Relaxed structures: InAs/In0.1875Al0.5625Ga0.25As0.4375Sb0.5625 on InP(001)

Each layer is strained to the substrate's lattice, and an alloy is one quasirandom cell.

Bulk In0.1875Al0.5625Ga0.25As0.4375Sb0.5625, strained in its (001) plane (9 Al, 7 As, 4 Ga, 3 In and 9 Sb atoms), relaxed in r2SCAN+rVV10:
32
Lattice="8.3226 0 0 0 8.3226 0 0 0 12.2288" pbc="T T T"
In 4.165 8.309 0.603
Al 0.001 8.152 0.692
Al 4.167 4.202 0.785
Al 8.32 4.279 0.881
As 2.097 4.214 2.216
As 6.224 4.218 2.22
Sb 2.029 8.287 2.324
Sb 6.297 8.28 2.352
Al 2.047 2.223 3.68
Al 6.276 2.242 3.703
Ga 2.14 6.126 3.796
Al 6.145 6.088 3.81
Sb 4.148 2.211 5.245
As 4.143 6.071 5.213
Sb 8.315 6.179 5.332
Sb 0.017 2.143 5.365
In 4.191 8.191 6.724
Al 4.072 4.282 6.877
Ga 8.3 8.302 6.868
Al 0.106 4.185 7.016
Sb 6.217 4.19 8.43
As 2.121 4.302 8.38
Sb 2.044 8.213 8.446
Sb 6.279 8.295 8.545
In 2.155 2.211 9.935
Al 6.15 2.137 10.046
Ga 2.073 6.13 10.033
Ga 6.263 6.181 10.105
As 4.151 6.103 11.421
As 4.224 2.244 11.519
As 0.02 6.148 11.496
Sb 8.265 2.114 11.603

A superlattice of the two layers (15 Al, 34 As, 5 Ga, 28 In and 14 Sb atoms), relaxed in r2SCAN:
96
Lattice="8.3226 0 0 0 8.3226 0 0 0 37.2694" pbc="T T T"
In 4.162 8.252 0.677
In 4.162 4.21 0.767
In 0.007 8.322 0.764
In 0.005 4.165 0.896
As 2.109 8.31 2.315
As 6.22 8.307 2.31
As 2.12 4.169 2.395
As 6.208 4.172 2.39
In 2.106 2.057 3.923
In 6.218 2.058 3.917
In 2.088 6.261 3.946
In 6.237 6.261 3.944
As 4.163 2.07 5.525
As 8.321 2.071 5.479
As 0 6.249 5.513
As 4.163 6.25 5.527
In 8.321 0.008 7.085
In -0.001 4.151 7.075
In 4.162 4.16 7.093
In 4.162 8.322 7.104
As 2.077 0 8.665
As 6.245 0 8.668
As 2.076 4.158 8.669
As 6.246 4.158 8.67
In 2.081 2.073 10.247
In 6.238 2.074 10.249
In 2.082 6.247 10.245
In 6.238 6.246 10.246
As -0.001 2.055 11.819
As 4.159 2.065 11.831
As 4.159 6.252 11.836
As 8.322 6.265 11.818
In 0 4.161 13.347
In 4.159 0.001 13.439
In 4.157 4.154 13.394
In 8.32 8.32 13.436
As 2.054 4.153 14.94
As 6.264 4.15 14.931
As 2.075 0.002 15.03
As 6.241 0.004 15.031
In 6.254 6.193 16.543
In 2.041 2.119 16.571
In 6.275 2.124 16.57
In 2.062 6.198 16.552
As 4.158 2.232 18.095
As 4.162 6.1 18.101
As 8.319 2.103 18.228
As 8.314 6.198 18.173
In 4.178 0.01 19.457
Al 8.308 8.287 19.48
Al 4.151 4.162 19.61
Al 8.32 4.177 19.613
As 2.069 4.181 21.009
As 6.24 4.17 20.994
Sb 2.008 8.302 21.126
Sb 6.317 8.311 21.176
Al 2.043 2.219 22.499
Al 6.274 2.25 22.537
Ga 2.109 6.117 22.571
Al 6.163 6.07 22.565
As 4.144 6.064 23.964
Sb 4.142 2.212 24.059
Sb 8.303 6.173 24.127
Sb 0.017 2.144 24.182
In 4.195 8.173 25.506
Al 4.074 4.296 25.663
Ga 8.294 8.297 25.667
Al 0.107 4.189 25.817
Sb 6.215 4.196 27.223
As 2.126 4.309 27.166
Sb 2.045 8.21 27.233
Sb 6.275 8.297 27.343
In 2.154 2.215 28.719
Al 6.153 2.143 28.843
Ga 2.074 6.129 28.822
Ga 6.266 6.183 28.901
As 4.149 6.108 30.204
As 4.222 2.253 30.304
As 0.026 6.144 30.289
Sb 8.27 2.129 30.405
In 4.156 8.314 31.609
Al 0.016 8.15 31.701
Al 4.173 4.213 31.796
Al 0 4.292 31.929
As 2.126 4.231 33.248
As 6.204 4.243 33.258
Sb 2.033 8.287 33.346
Sb 6.299 8.27 33.331
Al 2.066 2.234 34.693
Al 6.263 2.223 34.676
Ga 2.189 6.135 34.847
Al 6.122 6.125 34.855
Sb 4.168 2.117 36.243
Sb 0 2.151 36.292
Sb 0.004 6.177 36.304
As 4.158 6.187 36.318
